Relaxed structures: R3m MoS2(0001) on Fddd BaAu2P4(001)

10 cells of MoS2(0001) on 3 of BaAu2P4(001), with [10-10] along [110]; the film is strained by +1.5% and −2.0% in the plane and +0.6% along its normal. The learned potential PET-MAD placed the film on the substrate, for up to three pairs of terminations. DFT then relaxed up to 6 Å on each side of the interface, with the rest of the substrate held and the rest of the film rigid, and the same atoms of each slab alone.

The interface (30 Au, 15 Ba, 40 Mo, 60 P and 80 S atoms), relaxed in r2SCAN+rVV10:
225
Lattice="5.5135 0 0 -0.5301 15.772 0 0 0 64" pbc="T T F"
Au 1.675 5.246 6.989
Au 3.336 10.503 6.989
Au -0.517 15.761 6.989
P 5.386 2.303 7.193
P 1.831 2.925 7.171
P 1.534 7.561 7.193
P 3.492 8.183 7.171
P 3.195 12.818 7.193
P -0.36 13.44 7.171
Ba 4.431 5.254 8.783
Ba 0.578 10.511 8.783
Ba 2.239 15.769 8.783
P 0.238 1.708 10.536
P 1.428 3.551 10.536
P 1.899 6.966 10.536
P 3.09 8.809 10.536
P 3.561 12.223 10.536
P 4.751 14.066 10.536
Au 3.59 2.629 10.686
Au -0.262 7.886 10.686
Au 1.399 13.144 10.686
Au 2.757 0 12.392
Au 4.418 5.257 12.392
Au 0.566 10.515 12.392
P 0.591 0.924 12.573
P 1.07 4.333 12.573
P 2.252 6.182 12.573
P 2.731 9.591 12.573
P 3.913 11.439 12.573
P 4.393 14.848 12.573
Ba 3.587 2.629 14.284
Ba -0.265 7.886 14.284
Ba 1.396 13.143 14.284
P 1.059 0.285 15.995
P 0.602 4.972 15.995
P 2.72 5.542 15.995
P 2.263 10.23 15.995
P 4.381 10.8 15.995
P 3.924 15.487 15.995
Au 0.831 2.629 16.176
Au 2.492 7.886 16.176
Au 4.153 13.143 16.176
Au 3.587 2.629 17.858
Au -0.265 7.886 17.858
Au 1.396 13.143 17.858
P 3.816 0.285 18.038
P 3.359 4.972 18.038
P -0.036 5.542 18.038
P 5.02 10.23 18.038
P 1.625 10.8 18.038
P 1.167 15.487 18.038
Ba 0.831 2.629 19.75
Ba 2.492 7.886 19.75
Ba 4.153 13.143 19.75
P 3.348 0.924 21.461
P 3.827 4.333 21.461
P 5.009 6.182 21.461
P -0.025 9.591 21.461
P 1.156 11.439 21.461
P 1.636 14.848 21.461
Au 0 0 21.642
Au 1.661 5.257 21.642
Au 3.322 10.515 21.642
Au 0.831 2.629 23.323
Au 2.492 7.886 23.323
Au 4.153 13.143 23.323
P 2.996 1.705 23.504
P 4.178 3.553 23.504
P 4.657 6.962 23.504
P 0.326 8.81 23.504
P 0.805 12.219 23.504
P 1.987 14.067 23.504
Ba 0 0 25.215
Ba 1.661 5.257 25.215
Ba 3.322 10.515 25.215
P 2.528 2.344 26.926
P 4.647 2.914 26.926
P 4.189 7.601 26.926
P 0.794 8.171 26.926
P 0.337 12.858 26.926
P 2.455 13.428 26.926
Au 2.757 0 27.107
Au 4.418 5.257 27.107
Au 0.565 10.515 27.107
Au 0 0.018 28.838
Au 1.651 5.294 28.782
Au 3.366 10.466 28.79
P 1.867 2.973 28.944
P 5.267 2.373 28.983
P 1.43 7.622 28.98
P 3.566 8.134 28.982
P 3.177 12.799 28.976
P -0.239 13.448 28.972
Ba 0.611 10.605 30.706
Ba 2.725 0.388 30.766
Ba 4.441 5.43 30.766
P 3.184 12.794 31.511
P 1.551 3.606 32.035
Au 0.994 13.493 32.117
P 1.867 7.347 32.247
P 4.337 14.329 32.38
Au 3.751 2.825 32.548
Au 5.157 8.16 32.525
P 2.968 9.067 32.523
P 0.436 1.989 32.689
S 3.535 0.498 35.426
S 3.224 9.951 35.447
S 0.406 11.525 35.413
S 3.1 13.106 35.42
S 0.298 14.699 35.425
S 0.724 2.075 35.494
S 3.442 3.658 35.469
S 0.625 5.229 35.457
S 3.338 6.786 35.46
S 0.513 8.376 35.464
Mo 5.366 0.475 37.006
Mo 2.569 2.056 37.015
Mo 5.268 3.639 37.029
Mo 2.459 5.214 37.026
Mo 5.163 6.792 37.025
Mo 2.356 8.364 37.004
Mo 5.057 9.948 37.004
Mo 2.238 11.523 36.988
Mo 4.941 13.099 36.971
Mo 2.135 14.674 36.984
S 0.406 11.545 38.542
S 3.113 13.109 38.536
S 0.301 14.672 38.542
S 3.532 0.476 38.558
S 0.729 2.056 38.576
S 3.432 3.64 38.579
S 0.624 5.226 38.582
S 3.326 6.808 38.575
S 0.522 8.389 38.566
S 3.216 9.963 38.553
S 1.715 0.543 41.651
S 4.418 2.121 41.651
S 1.609 3.698 41.651
S 4.312 5.275 41.651
S 1.503 6.852 41.651
S 4.206 8.429 41.651
S 1.397 10.007 41.651
S 4.1 11.584 41.651
S 1.291 13.161 41.651
S 3.994 14.738 41.651
Mo 3.551 0.532 43.208
Mo 0.742 2.109 43.208
Mo 3.445 3.686 43.208
Mo 0.635 5.264 43.208
Mo 3.339 6.841 43.208
Mo 0.529 8.418 43.208
Mo 3.233 9.995 43.208
Mo 0.423 11.572 43.208
Mo 3.127 13.15 43.208
Mo 0.317 14.727 43.208
S 1.716 0.541 44.765
S 4.419 2.118 44.765
S 1.61 3.696 44.765
S 4.313 5.273 44.765
S 1.504 6.85 44.765
S 4.207 8.427 44.765
S 1.398 10.004 44.765
S 4.101 11.582 44.765
S 1.292 13.159 44.765
S 3.995 14.736 44.765
S 5.39 0.543 47.891
S 2.581 2.121 47.891
S 5.284 3.698 47.891
S 2.475 5.275 47.891
S 5.178 6.852 47.891
S 2.369 8.429 47.891
S 5.072 10.007 47.891
S 2.263 11.584 47.891
S 4.966 13.161 47.891
S 2.156 14.738 47.891
Mo 1.713 0.532 49.448
Mo 4.417 2.109 49.448
Mo 1.607 3.686 49.448
Mo 4.311 5.264 49.448
Mo 1.501 6.841 49.448
Mo 4.205 8.418 49.448
Mo 1.395 9.995 49.448
Mo 4.099 11.572 49.448
Mo 1.289 13.15 49.448
Mo 3.993 14.727 49.448
S 5.391 0.541 51.005
S 2.582 2.118 51.005
S 5.285 3.696 51.005
S 2.476 5.273 51.005
S 5.179 6.85 51.005
S 2.37 8.427 51.005
S 5.073 10.004 51.005
S 2.264 11.582 51.005
S 4.967 13.159 51.005
S 2.158 14.736 51.005
S 3.566 0.583 54.038
S 0.757 2.16 54.038
S 3.46 3.737 54.038
S 0.651 5.315 54.038
S 3.354 6.892 54.038
S 0.545 8.469 54.038
S 3.248 10.046 54.038
S 0.439 11.623 54.038
S 3.142 13.201 54.038
S 0.333 14.778 54.038
Mo 5.402 0.57 55.594
Mo 2.593 2.147 55.594
Mo 5.296 3.724 55.594
Mo 2.487 5.301 55.594
Mo 5.19 6.878 55.594
Mo 2.381 8.456 55.594
Mo 5.084 10.033 55.594
Mo 2.275 11.61 55.594
Mo 4.978 13.187 55.594
Mo 2.169 14.764 55.594
S 3.567 0.58 57.151
S 0.757 2.157 57.151
S 3.461 3.734 57.151
S 0.651 5.311 57.151
S 3.355 6.889 57.151
S 0.545 8.466 57.151
S 3.249 10.043 57.151
S 0.44 11.62 57.151
S 3.143 13.197 57.151
S 0.334 14.775 57.151

The strained slab of R3m MoS2(0001) alone (40 Mo and 80 S atoms), relaxed in r2SCAN+rVV10:
120
Lattice="5.5135 0 0 -0.5301 15.772 0 0 0 35.84" pbc="T T F"
S 3.55 0.479 7.093
S 0.74 2.056 7.093
S 3.444 3.634 7.094
S 0.634 5.211 7.094
S 3.338 6.788 7.093
S 0.528 8.365 7.094
S 3.232 9.943 7.093
S 0.422 11.52 7.093
S 3.126 13.097 7.094
S 0.315 14.674 7.093
Mo 2.575 2.046 8.65
Mo 5.384 0.469 8.651
Mo 5.279 3.623 8.65
Mo 2.469 5.201 8.651
Mo 5.173 6.778 8.651
Mo 2.363 8.355 8.65
Mo 5.067 9.932 8.65
Mo 2.257 11.51 8.65
Mo 4.96 13.086 8.651
Mo 2.151 14.664 8.65
S 3.548 0.482 10.207
S 0.739 2.059 10.206
S 3.442 3.636 10.206
S 0.633 5.213 10.207
S 3.337 6.791 10.206
S 0.527 8.369 10.206
S 3.23 9.946 10.206
S 0.421 11.523 10.207
S 3.124 13.1 10.207
S 0.315 14.677 10.207
S 1.728 0.516 13.247
S 4.431 2.093 13.247
S 1.622 3.67 13.247
S 4.325 5.247 13.247
S 1.516 6.824 13.247
S 4.22 8.402 13.247
S 1.41 9.979 13.247
S 4.114 11.556 13.247
S 1.304 13.133 13.247
S 4.008 14.71 13.247
Mo 3.564 0.504 14.804
Mo 0.755 2.081 14.804
Mo 3.458 3.659 14.804
Mo 0.649 5.236 14.804
Mo 3.352 6.813 14.804
Mo 0.543 8.39 14.804
Mo 3.246 9.967 14.804
Mo 0.437 11.545 14.804
Mo 3.14 13.122 14.804
Mo 0.331 14.699 14.804
S 1.729 0.514 16.361
S 4.433 2.091 16.361
S 1.623 3.668 16.361
S 4.327 5.245 16.361
S 1.517 6.822 16.361
S 4.221 8.399 16.361
S 1.411 9.977 16.361
S 4.114 11.554 16.361
S 1.305 13.131 16.361
S 4.008 14.708 16.361
S 5.404 0.516 19.487
S 2.594 2.093 19.487
S 5.297 3.67 19.487
S 2.488 5.247 19.487
S 5.191 6.824 19.487
S 2.382 8.402 19.487
S 5.085 9.979 19.487
S 2.276 11.556 19.487
S 4.979 13.133 19.487
S 2.17 14.71 19.487
Mo 1.726 0.504 21.044
Mo 4.43 2.081 21.044
Mo 1.621 3.659 21.044
Mo 4.324 5.236 21.044
Mo 1.514 6.813 21.044
Mo 4.218 8.39 21.044
Mo 1.409 9.967 21.044
Mo 4.112 11.545 21.044
Mo 1.302 13.122 21.044
Mo 4.006 14.699 21.044
S 5.404 0.514 22.602
S 2.595 2.091 22.602
S 5.298 3.668 22.602
S 2.489 5.245 22.602
S 5.192 6.822 22.602
S 2.383 8.399 22.602
S 5.086 9.977 22.602
S 2.277 11.554 22.602
S 4.98 13.131 22.602
S 2.171 14.708 22.602
S 3.579 0.555 25.634
S 0.77 2.132 25.634
S 3.474 3.71 25.634
S 0.664 5.287 25.634
S 3.368 6.864 25.634
S 0.558 8.441 25.634
S 3.262 10.018 25.634
S 0.452 11.596 25.634
S 3.155 13.173 25.634
S 0.346 14.75 25.634
Mo 5.416 0.542 27.19
Mo 2.606 2.119 27.19
Mo 5.31 3.696 27.19
Mo 2.5 5.274 27.19
Mo 5.204 6.851 27.19
Mo 2.394 8.428 27.19
Mo 5.098 10.005 27.19
Mo 2.288 11.582 27.19
Mo 4.992 13.16 27.19
Mo 2.182 14.737 27.19
S 3.58 0.552 28.747
S 0.771 2.129 28.747
S 3.474 3.707 28.747
S 0.665 5.284 28.747
S 3.368 6.861 28.747
S 0.559 8.438 28.747
S 3.262 10.015 28.747
S 0.453 11.593 28.747
S 3.156 13.17 28.747
S 0.347 14.747 28.747
